Relaxed point defects in Ba4Bi2Te (I-42d)

Each is one defect in a periodic cell, named by the atoms that it adds and removes. Nearby atoms may have rearranged, and its site needn't be the most stable one. Unless it was free, the lattice is the bulk crystal's, which may come from another functional.

One Te vacancy (Ba48Bi24Te11), relaxed in r2SCAN+rVV10:
83
Lattice="10.5598 0 0 0 -10.5598 0 0 0 -31.5447" pbc="T T T"
Ba 7.167 -9.8 -30.97
Ba 3.393 -0.759 -30.97
Bi 3.919 -7.922 -30.229
Bi 6.641 -2.637 -30.229
Ba 7.161 -6.056 -29.505
Ba 3.399 -4.504 -29.505
Te 0 -5.28 -28.911
Ba 0.788 -8.667 -28.276
Ba 9.772 -1.893 -28.276
Bi 7.928 -9.205 -27.608
Bi 2.632 -1.354 -27.608
Ba 4.52 -8.682 -26.874
Ba 6.039 -1.878 -26.874
Te 5.28 -5.28 -26.291
Ba 8.676 -6.049 -25.687
Ba 1.884 -4.511 -25.687
Bi 1.361 -7.917 -24.95
Bi 9.198 -2.643 -24.95
Ba 8.681 -9.79 -24.244
Ba 1.879 -0.77 -24.244
Te 5.28 0 -23.66
Ba 4.512 -7.161 -23.06
Ba 6.048 -3.399 -23.06
Bi 7.919 -6.638 -22.338
Bi 2.64 -3.921 -22.338
Ba 0.767 -7.158 -21.607
Ba 9.793 -3.402 -21.607
Te 0 0 -21.025
Ba 7.16 -9.792 -20.434
Ba 3.399 -0.768 -20.434
Bi 3.922 -7.92 -19.711
Bi 6.637 -2.64 -19.711
Ba 7.158 -6.05 -18.99
Ba 3.402 -4.51 -18.99
Te 0 -5.28 -18.396
Ba 0.769 -8.681 -17.805
Ba 9.79 -1.879 -17.805
Bi 7.92 -9.201 -17.086
Bi 2.64 -1.359 -17.086
Ba 4.512 -8.681 -16.364
Ba 6.048 -1.879 -16.364
Te 5.28 -5.28 -15.772
Ba 8.681 -6.048 -15.181
Ba 1.879 -4.512 -15.181
Bi 1.359 -7.92 -14.459
Bi 9.201 -2.64 -14.459
Ba 8.681 -9.79 -13.74
Ba 1.879 -0.769 -13.74
Te 5.28 0 -13.148
Ba 4.51 -7.158 -12.555
Ba 6.05 -3.402 -12.555
Bi 7.92 -6.637 -11.833
Bi 2.64 -3.922 -11.833
Ba 0.768 -7.16 -11.111
Ba 9.792 -3.399 -11.111
Te 0 0 -10.52
Ba 7.158 -9.793 -9.937
Ba 3.402 -0.767 -9.937
Bi 3.921 -7.919 -9.207
Bi 6.638 -2.64 -9.207
Ba 7.161 -6.048 -8.485
Ba 3.399 -4.512 -8.485
Te 0 -5.28 -7.885
Ba 0.77 -8.681 -7.301
Ba 9.79 -1.879 -7.301
Bi 7.917 -9.198 -6.595
Bi 2.643 -1.361 -6.595
Ba 4.511 -8.676 -5.857
Ba 6.049 -1.884 -5.857
Te 5.28 -5.28 -5.254
Ba 8.682 -6.039 -4.67
Ba 1.878 -4.52 -4.67
Bi 1.354 -7.928 -3.937
Bi 9.205 -2.632 -3.937
Ba 8.667 -9.772 -3.268
Ba 1.893 -0.788 -3.268
Te 5.28 0 -2.634
Ba 4.504 -7.161 -2.04
Ba 6.056 -3.399 -2.04
Bi 7.922 -6.641 -1.316
Bi 2.637 -3.919 -1.316
Ba 0.759 -7.167 -0.575
Ba 9.8 -3.393 -0.575
